Relaxed structures from a DFT study of Mo(cyclo[CCHCHCHCH])(CH2CHCH2)(CO)2 adsorbed on Mo(321)

They can include metastable forms and reference structures, such as a clean host or a free molecule. Learned potentials proposed many of the starting structures, and made any amorphous part.

A slab (C10H9Mo100O2), relaxed in rev-vdW-DF2 with the first 45 atoms held:
121
Lattice="13.6343 0 0 -5.9991 12.2436 0 0 0 25" pbc="T T F"
Mo 0 0 6
Mo 2.363 1.36 6
Mo 4.727 2.721 6
Mo 7.09 4.081 6
Mo 9.453 5.442 6
Mo -1.818 6.802 6
Mo 0.545 8.162 6
Mo 2.909 9.523 6
Mo 5.272 10.883 6
Mo 9.271 0.291 6.841
Mo 11.635 1.652 6.841
Mo 0.364 3.012 6.841
Mo 2.727 4.373 6.841
Mo 5.09 5.733 6.841
Mo 7.453 7.093 6.841
Mo -3.818 8.454 6.841
Mo -1.454 9.814 6.841
Mo 0.909 11.175 6.841
Mo 4.908 0.583 7.683
Mo 7.272 1.943 7.683
Mo 9.635 3.304 7.683
Mo -1.636 4.664 7.683
Mo 0.727 6.025 7.683
Mo 3.09 7.385 7.683
Mo 5.454 8.745 7.683
Mo 7.817 10.106 7.683
Mo -3.454 11.466 7.683
Mo 0.545 0.875 8.525
Mo 2.909 2.235 8.525
Mo 5.272 3.595 8.525
Mo 7.635 4.956 8.525
Mo 9.998 6.316 8.525
Mo -1.272 7.677 8.525
Mo 1.091 9.037 8.525
Mo 3.454 10.397 8.525
Mo 5.817 11.758 8.525
Mo 9.817 1.166 9.366
Mo 12.18 2.526 9.366
Mo 0.909 3.887 9.366
Mo 3.272 5.247 9.366
Mo 5.636 6.608 9.366
Mo 7.999 7.968 9.366
Mo -3.272 9.328 9.366
Mo -0.909 10.689 9.366
Mo 1.454 12.049 9.366
Mo 3.09 0.112 10.221
Mo 5.45 1.479 10.21
Mo 7.816 2.821 10.191
Mo 10.192 4.192 10.222
Mo -1.088 5.554 10.22
Mo 1.282 6.92 10.21
Mo 3.634 8.282 10.215
Mo 6.005 9.631 10.233
Mo -5.27 10.996 10.228
Mo 12.391 0.414 11.077
Mo 1.108 1.785 11.064
Mo 3.48 3.134 11.067
Mo 5.85 4.488 11.072
Mo 8.204 5.867 11.064
Mo -3.065 7.225 11.06
Mo -0.688 8.58 11.061
Mo 1.675 9.945 11.083
Mo 4.036 11.299 11.09
Mo 8.01 0.694 11.888
Mo 10.375 2.031 11.89
Mo -0.907 3.417 11.919
Mo 1.474 4.802 11.895
Mo 3.838 6.137 11.896
Mo 6.175 7.519 11.86
Mo 8.534 8.877 11.925
Mo -2.705 10.224 11.903
Mo -0.359 11.582 11.901
Mo 8.422 3.69 12.674
Mo 3.629 0.969 12.757
Mo 6.007 2.335 12.758
Mo 10.746 5.054 12.817
Mo -0.52 6.412 12.778
Mo 1.855 7.791 12.771
Mo 4.239 9.145 12.79
Mo 6.545 10.518 12.805
Mo -4.739 11.861 12.786
Mo 12.901 1.267 13.492
Mo 1.594 2.596 13.495
Mo 3.882 3.987 13.469
Mo 6.346 5.237 13.533
Mo 8.741 6.7 13.498
Mo -2.539 8.059 13.453
Mo -0.183 9.403 13.485
Mo 2.142 10.82 13.484
Mo 4.552 12.216 13.496
Mo 6.089 0.104 14.24
Mo 4.325 6.909 14.227
Mo -4.506 9.676 14.225
Mo -2.163 11.054 14.247
Mo 8.494 1.63 14.296
Mo -0.254 4.266 14.275
Mo 2.003 5.625 14.278
Mo 10.928 3.047 14.389
Mo 6.756 8.2 14.405
C 6.953 3.478 14.554
O 6.5 2.25 15.031
Mo 8.697 4.518 15.31
C 7.769 6.6 15.735
H -2.467 6.098 15.916
C 9.216 2.723 16.1
C 6.336 6.705 16.117
C 8.3 7.918 16.125
C -1.691 4.089 16.154
H 5.658 5.847 16.221
H 9.374 8.156 16.181
H -0.648 4.551 16.263
C 10.943 5.134 16.387
C 6.059 8.001 16.676
C 7.263 8.749 16.673
O 9.431 1.867 16.925
H 11.915 3.261 16.881
H 5.104 8.332 17.08
H 7.391 9.758 17.062
C 9.852 5.06 17.27
H 9.411 5.998 17.61
H 9.8 4.236 17.985

A slab (C10H9Mo100O2), relaxed in rev-vdW-DF2 with the first 45 atoms held:
121
Lattice="13.6343 0 0 -5.9991 12.2436 0 0 0 25" pbc="T T F"
Mo 0 0 6
Mo 2.363 1.36 6
Mo 4.727 2.721 6
Mo 7.09 4.081 6
Mo 9.453 5.442 6
Mo -1.818 6.802 6
Mo 0.545 8.162 6
Mo 2.909 9.523 6
Mo 5.272 10.883 6
Mo 9.271 0.291 6.841
Mo 11.635 1.652 6.841
Mo 0.364 3.012 6.841
Mo 2.727 4.373 6.841
Mo 5.09 5.733 6.841
Mo 7.453 7.093 6.841
Mo -3.818 8.454 6.841
Mo -1.454 9.814 6.841
Mo 0.909 11.175 6.841
Mo 4.908 0.583 7.683
Mo 7.272 1.943 7.683
Mo 9.635 3.304 7.683
Mo -1.636 4.664 7.683
Mo 0.727 6.025 7.683
Mo 3.09 7.385 7.683
Mo 5.454 8.745 7.683
Mo 7.817 10.106 7.683
Mo -3.454 11.466 7.683
Mo 0.545 0.875 8.525
Mo 2.909 2.235 8.525
Mo 5.272 3.595 8.525
Mo 7.635 4.956 8.525
Mo 9.998 6.316 8.525
Mo -1.272 7.677 8.525
Mo 1.091 9.037 8.525
Mo 3.454 10.397 8.525
Mo 5.817 11.758 8.525
Mo 9.817 1.166 9.366
Mo 12.18 2.526 9.366
Mo 0.909 3.887 9.366
Mo 3.272 5.247 9.366
Mo 5.636 6.608 9.366
Mo 7.999 7.968 9.366
Mo -3.272 9.328 9.366
Mo -0.909 10.689 9.366
Mo 1.454 12.049 9.366
Mo 3.078 0.099 10.197
Mo 5.465 1.478 10.216
Mo 7.815 2.834 10.223
Mo 10.188 4.195 10.213
Mo -1.084 5.551 10.21
Mo 1.278 6.915 10.211
Mo 3.651 8.274 10.212
Mo 6.011 9.643 10.224
Mo -5.273 10.992 10.198
Mo 12.397 0.418 11.079
Mo 1.132 1.775 11.072
Mo 3.468 3.147 11.059
Mo 5.826 4.499 11.105
Mo 8.207 5.866 11.055
Mo -3.057 7.223 11.066
Mo -0.696 8.564 11.069
Mo 1.68 9.939 11.062
Mo 4.036 11.311 11.066
Mo 8.021 0.702 11.906
Mo 10.373 2.069 11.915
Mo -0.867 3.424 11.91
Mo 1.475 4.78 11.894
Mo 3.81 6.172 11.867
Mo 6.193 7.514 11.921
Mo 8.565 8.872 11.909
Mo -2.725 10.229 11.884
Mo -0.352 11.533 11.853
Mo 3.727 1.01 12.668
Mo 6.024 2.36 12.822
Mo 8.374 3.697 12.774
Mo 10.736 5.074 12.756
Mo -0.518 6.422 12.766
Mo 1.831 7.809 12.761
Mo 4.171 9.175 12.783
Mo 6.564 10.509 12.785
Mo -4.713 11.88 12.834
Mo 12.809 1.26 13.483
Mo 6.402 5.367 13.495
Mo 8.721 6.688 13.469
Mo -2.559 8.073 13.492
Mo -0.191 9.401 13.461
Mo 2.221 10.762 13.495
Mo 4.509 12.153 13.502
Mo 1.618 2.582 13.573
Mo 3.973 3.993 13.604
Mo 6.241 0.071 14.161
Mo 10.9 2.9 14.247
Mo -0.382 4.252 14.225
Mo 6.724 8.344 14.233
Mo -4.567 9.594 14.246
Mo 1.951 5.639 14.291
Mo 4.322 6.96 14.266
Mo -2.266 11.171 14.317
C 2.323 0.635 14.432
Mo 8.566 1.625 14.355
O 2.153 1.538 15.434
Mo 4.403 1.677 15.389
C 6.373 1.849 15.495
C 4.295 3.793 15.747
H 6.377 4.641 15.742
C 5.289 4.861 15.703
O 7.45 2.203 16.07
C 3.051 4.472 16.072
C 3.298 5.884 16.349
C 4.738 6.102 16.258
H 2.167 3.938 16.428
H -1.605 10.873 16.542
C -2.033 11.896 16.625
H -3.113 11.928 16.821
H 5.295 6.774 16.914
H 2.64 6.494 16.973
C 4.751 0.573 17.399
H 5.801 0.342 17.599
C 4.245 1.831 17.74
H 3.165 1.988 17.804
H 4.874 2.549 18.265

A slab (C10H9Mo100O2), relaxed in rev-vdW-DF2 with the first 45 atoms held:
121
Lattice="13.6343 0 0 -5.9991 12.2436 0 0 0 25" pbc="T T F"
Mo 0 0 6
Mo 2.363 1.36 6
Mo 4.727 2.721 6
Mo 7.09 4.081 6
Mo 9.453 5.442 6
Mo -1.818 6.802 6
Mo 0.545 8.162 6
Mo 2.909 9.523 6
Mo 5.272 10.883 6
Mo 9.271 0.291 6.841
Mo 11.635 1.652 6.841
Mo 0.364 3.012 6.841
Mo 2.727 4.373 6.841
Mo 5.09 5.733 6.841
Mo 7.453 7.093 6.841
Mo -3.818 8.454 6.841
Mo -1.454 9.814 6.841
Mo 0.909 11.175 6.841
Mo 4.908 0.583 7.683
Mo 7.272 1.943 7.683
Mo 9.635 3.304 7.683
Mo -1.636 4.664 7.683
Mo 0.727 6.025 7.683
Mo 3.09 7.385 7.683
Mo 5.454 8.745 7.683
Mo 7.817 10.106 7.683
Mo -3.454 11.466 7.683
Mo 0.545 0.875 8.525
Mo 2.909 2.235 8.525
Mo 5.272 3.595 8.525
Mo 7.635 4.956 8.525
Mo 9.998 6.316 8.525
Mo -1.272 7.677 8.525
Mo 1.091 9.037 8.525
Mo 3.454 10.397 8.525
Mo 5.817 11.758 8.525
Mo 9.817 1.166 9.366
Mo 12.18 2.526 9.366
Mo 0.909 3.887 9.366
Mo 3.272 5.247 9.366
Mo 5.636 6.608 9.366
Mo 7.999 7.968 9.366
Mo -3.272 9.328 9.366
Mo -0.909 10.689 9.366
Mo 1.454 12.049 9.366
Mo 3.093 0.112 10.217
Mo 5.455 1.463 10.201
Mo 7.813 2.833 10.19
Mo 10.192 4.197 10.227
Mo -1.095 5.55 10.226
Mo 1.283 6.91 10.208
Mo 3.638 8.274 10.212
Mo 6.003 9.636 10.209
Mo -5.27 11 10.22
Mo 5.846 4.494 11.049
Mo 12.395 0.432 11.063
Mo 1.117 1.791 11.06
Mo 3.488 3.138 11.073
Mo 8.2 5.871 11.087
Mo -3.075 7.216 11.082
Mo -0.694 8.568 11.06
Mo 1.666 9.934 11.067
Mo 4.036 11.297 11.084
Mo 7.991 0.693 11.868
Mo 10.34 2.025 11.922
Mo -0.901 3.423 11.916
Mo 1.476 4.803 11.883
Mo 3.868 6.122 11.898
Mo 6.181 7.519 11.869
Mo 8.555 8.895 11.905
Mo -2.7 10.217 11.899
Mo -0.355 11.575 11.899
Mo 3.631 0.956 12.745
Mo 6.016 2.31 12.729
Mo 8.42 3.719 12.666
Mo -0.524 6.403 12.783
Mo 1.869 7.774 12.762
Mo 4.196 9.152 12.762
Mo 6.539 10.52 12.786
Mo -4.729 11.863 12.779
Mo 10.724 5.05 12.865
Mo 12.894 1.258 13.475
Mo 1.613 2.607 13.486
Mo 3.897 3.985 13.501
Mo -2.549 8.059 13.474
Mo -0.187 9.372 13.47
Mo 2.148 10.793 13.479
Mo 4.545 12.159 13.474
Mo 8.714 6.726 13.565
Mo 6.396 5.318 13.659
Mo -4.508 9.74 14.218
Mo -2.172 11.037 14.234
Mo 6.132 0.031 14.251
Mo 8.374 1.586 14.336
Mo -0.234 4.275 14.266
Mo 2.054 5.637 14.266
Mo 4.364 6.935 14.303
Mo 6.688 8.418 14.254
Mo 11.002 3.009 14.385
C 7.051 3.247 14.508
O 5.673 3.449 14.68
Mo 8.732 4.239 15.329
C 7.57 6.031 15.648
C 6.065 6.038 15.839
C 9.486 2.433 16.045
H -2.559 6.06 15.981
C 8.015 7.378 16.039
C -1.652 4.099 16.152
H -0.644 4.635 16.235
C 5.687 7.418 16.241
H 5.607 5.179 16.345
H 9.049 7.628 16.294
C 10.922 5.072 16.428
C 6.902 8.174 16.471
H 4.772 7.655 16.799
O 9.884 1.707 16.93
H 12.022 3.261 16.866
H 6.962 9.112 17.024
C 9.838 4.893 17.295
H 9.317 5.781 17.652
H 9.826 4.034 17.971

A slab (C10H9Mo100O2), relaxed in rev-vdW-DF2 with the first 45 atoms held:
121
Lattice="13.6343 0 0 -5.9991 12.2436 0 0 0 25" pbc="T T F"
Mo 0 0 6
Mo 2.363 1.36 6
Mo 4.727 2.721 6
Mo 7.09 4.081 6
Mo 9.453 5.442 6
Mo -1.818 6.802 6
Mo 0.545 8.162 6
Mo 2.909 9.523 6
Mo 5.272 10.883 6
Mo 9.271 0.291 6.841
Mo 11.635 1.652 6.841
Mo 0.364 3.012 6.841
Mo 2.727 4.373 6.841
Mo 5.09 5.733 6.841
Mo 7.453 7.093 6.841
Mo -3.818 8.454 6.841
Mo -1.454 9.814 6.841
Mo 0.909 11.175 6.841
Mo 4.908 0.583 7.683
Mo 7.272 1.943 7.683
Mo 9.635 3.304 7.683
Mo -1.636 4.664 7.683
Mo 0.727 6.025 7.683
Mo 3.09 7.385 7.683
Mo 5.454 8.745 7.683
Mo 7.817 10.106 7.683
Mo -3.454 11.466 7.683
Mo 0.545 0.875 8.525
Mo 2.909 2.235 8.525
Mo 5.272 3.595 8.525
Mo 7.635 4.956 8.525
Mo 9.998 6.316 8.525
Mo -1.272 7.677 8.525
Mo 1.091 9.037 8.525
Mo 3.454 10.397 8.525
Mo 5.817 11.758 8.525
Mo 9.817 1.166 9.366
Mo 12.18 2.526 9.366
Mo 0.909 3.887 9.366
Mo 3.272 5.247 9.366
Mo 5.636 6.608 9.366
Mo 7.999 7.968 9.366
Mo -3.272 9.328 9.366
Mo -0.909 10.689 9.366
Mo 1.454 12.049 9.366
Mo 3.105 0.119 10.221
Mo 5.467 1.475 10.242
Mo 7.817 2.829 10.238
Mo 10.172 4.194 10.221
Mo -1.104 5.544 10.184
Mo 1.268 6.903 10.176
Mo 3.634 8.266 10.176
Mo 6.018 9.628 10.186
Mo -5.253 11.002 10.206
Mo -0.715 8.579 11.041
Mo 12.413 0.43 11.05
Mo 1.137 1.78 11.078
Mo 3.494 3.141 11.091
Mo 5.845 4.511 11.091
Mo 8.198 5.869 11.076
Mo -3.062 7.219 11.087
Mo 1.673 9.963 11.067
Mo 4.021 11.322 11.072
Mo 10.392 2.058 11.908
Mo -0.891 3.429 11.903
Mo 1.438 4.771 11.862
Mo 3.805 6.135 11.901
Mo 6.191 7.503 11.936
Mo 8.589 8.866 11.913
Mo -2.708 10.218 11.904
Mo -0.32 11.607 11.875
Mo 8.009 0.71 11.954
Mo 10.683 5.019 12.727
Mo -0.553 6.421 12.715
Mo 1.813 7.768 12.671
Mo 4.218 9.158 12.657
Mo 6.608 10.528 12.74
Mo 3.715 0.984 12.792
Mo 5.999 2.369 12.824
Mo 8.337 3.694 12.804
Mo -4.68 11.882 12.776
Mo -0.191 9.396 13.448
Mo 12.931 1.257 13.492
Mo 1.605 2.649 13.494
Mo 3.964 4.059 13.482
Mo 6.353 5.384 13.514
Mo 8.712 6.688 13.5
Mo 4.595 12.172 13.451
Mo -2.624 7.993 13.594
Mo 2.289 10.636 13.725
Mo 8.579 1.51 14.242
Mo 10.914 2.892 14.219
Mo -2.187 11.016 14.226
Mo -0.403 4.245 14.262
Mo 1.844 5.693 14.302
Mo 4.197 7.078 14.339
Mo 6.673 8.474 14.26
Mo -4.53 9.688 14.252
Mo 6.25 0.027 14.405
C 0.119 7.573 14.56
O -1.027 6.842 14.8
C 3.808 9.181 14.813
Mo 1.817 8.528 15.349
O 4.971 8.856 15.485
C 1.057 10.592 15.877
C -0.36 10.929 16.153
C 1.76 11.829 16.212
C 2.867 6.636 16.309
H -1.146 10.163 16.271
H 2.846 11.91 16.302
H 2.314 5.639 16.389
H 3.965 6.41 16.413
C 5.532 0.035 16.642
C 6.834 0.607 16.635
H 4.621 0.524 16.982
H 7.1 1.594 17.011
H 0.322 7.048 17.237
C 2.42 7.624 17.289
C 1.033 7.86 17.418
H 3.17 8.195 17.843
H 0.694 8.637 18.105

A slab (C10H9Mo100O2), relaxed in rev-vdW-DF2 with the first 45 atoms held:
121
Lattice="13.6343 0 0 -5.9991 12.2436 0 0 0 25" pbc="T T F"
Mo 0 0 6
Mo 2.363 1.36 6
Mo 4.727 2.721 6
Mo 7.09 4.081 6
Mo 9.453 5.442 6
Mo -1.818 6.802 6
Mo 0.545 8.162 6
Mo 2.909 9.523 6
Mo 5.272 10.883 6
Mo 9.271 0.291 6.841
Mo 11.635 1.652 6.841
Mo 0.364 3.012 6.841
Mo 2.727 4.373 6.841
Mo 5.09 5.733 6.841
Mo 7.453 7.093 6.841
Mo -3.818 8.454 6.841
Mo -1.454 9.814 6.841
Mo 0.909 11.175 6.841
Mo 4.908 0.583 7.683
Mo 7.272 1.943 7.683
Mo 9.635 3.304 7.683
Mo -1.636 4.664 7.683
Mo 0.727 6.025 7.683
Mo 3.09 7.385 7.683
Mo 5.454 8.745 7.683
Mo 7.817 10.106 7.683
Mo -3.454 11.466 7.683
Mo 0.545 0.875 8.525
Mo 2.909 2.235 8.525
Mo 5.272 3.595 8.525
Mo 7.635 4.956 8.525
Mo 9.998 6.316 8.525
Mo -1.272 7.677 8.525
Mo 1.091 9.037 8.525
Mo 3.454 10.397 8.525
Mo 5.817 11.758 8.525
Mo 9.817 1.166 9.366
Mo 12.18 2.526 9.366
Mo 0.909 3.887 9.366
Mo 3.272 5.247 9.366
Mo 5.636 6.608 9.366
Mo 7.999 7.968 9.366
Mo -3.272 9.328 9.366
Mo -0.909 10.689 9.366
Mo 1.454 12.049 9.366
Mo 3.098 0.119 10.216
Mo 5.453 1.473 10.223
Mo 7.826 2.835 10.22
Mo 10.188 4.189 10.223
Mo -1.083 5.553 10.218
Mo 1.278 6.915 10.212
Mo 3.636 8.259 10.183
Mo 6.014 9.637 10.207
Mo -5.277 10.997 10.207
Mo 12.372 0.422 11.097
Mo 1.096 1.775 11.097
Mo 3.483 3.142 11.077
Mo 5.846 4.484 11.064
Mo 8.215 5.86 11.075
Mo -3.063 7.221 11.056
Mo -0.692 8.572 11.064
Mo 1.668 9.929 11.054
Mo 4.005 11.322 11.06
Mo 7.987 0.713 11.855
Mo 10.405 2.104 11.916
Mo -0.873 3.427 11.909
Mo 1.473 4.784 11.906
Mo 3.835 6.122 11.895
Mo 6.207 7.479 11.881
Mo 8.571 8.863 11.924
Mo -2.705 10.241 11.885
Mo -0.336 11.565 11.89
Mo 4.229 9.138 12.635
Mo -4.679 11.855 12.742
Mo 3.678 0.995 12.776
Mo 6.01 2.359 12.762
Mo 8.359 3.701 12.783
Mo 10.73 5.082 12.787
Mo -0.534 6.41 12.761
Mo 1.837 7.808 12.774
Mo 6.562 10.531 12.778
Mo 1.629 2.614 13.482
Mo 3.976 4.029 13.503
Mo 6.366 5.394 13.535
Mo 8.777 6.685 13.513
Mo -2.573 8.062 13.481
Mo -0.286 9.439 13.462
Mo 4.478 12.195 13.53
Mo 12.921 1.163 13.685
Mo 2.16 10.7 13.652
Mo 10.955 2.93 14.208
Mo -0.353 4.244 14.248
Mo 1.93 5.561 14.245
Mo -4.474 9.686 14.24
Mo 6.182 0.082 14.307
Mo 8.498 1.594 14.262
Mo 4.282 7.111 14.304
Mo -2.154 11.062 14.254
Mo 6.803 8.302 14.352
C 2.875 8.827 14.582
C 6.207 11.432 14.937
Mo 4.669 10.004 15.002
O 2.32 7.656 15.107
O 12.995 0.037 15.494
C 7.468 6.345 15.535
H 6.809 5.414 15.626
C 3.373 11.57 15.721
H 8.514 6.048 15.778
C 1.875 11.466 15.881
C 9.736 0.676 16.146
C 7.409 0.597 16.243
H 4.904 6.942 16.343
C 7.003 7.481 16.34
C 5.587 7.845 16.25
H 10.761 0.972 16.39
H 1.476 10.601 16.423
C 8.575 1.415 16.52
H 6.46 0.8 16.762
H 8.558 2.369 17.047
H 5.251 8.614 16.98
H 7.658 7.934 17.088
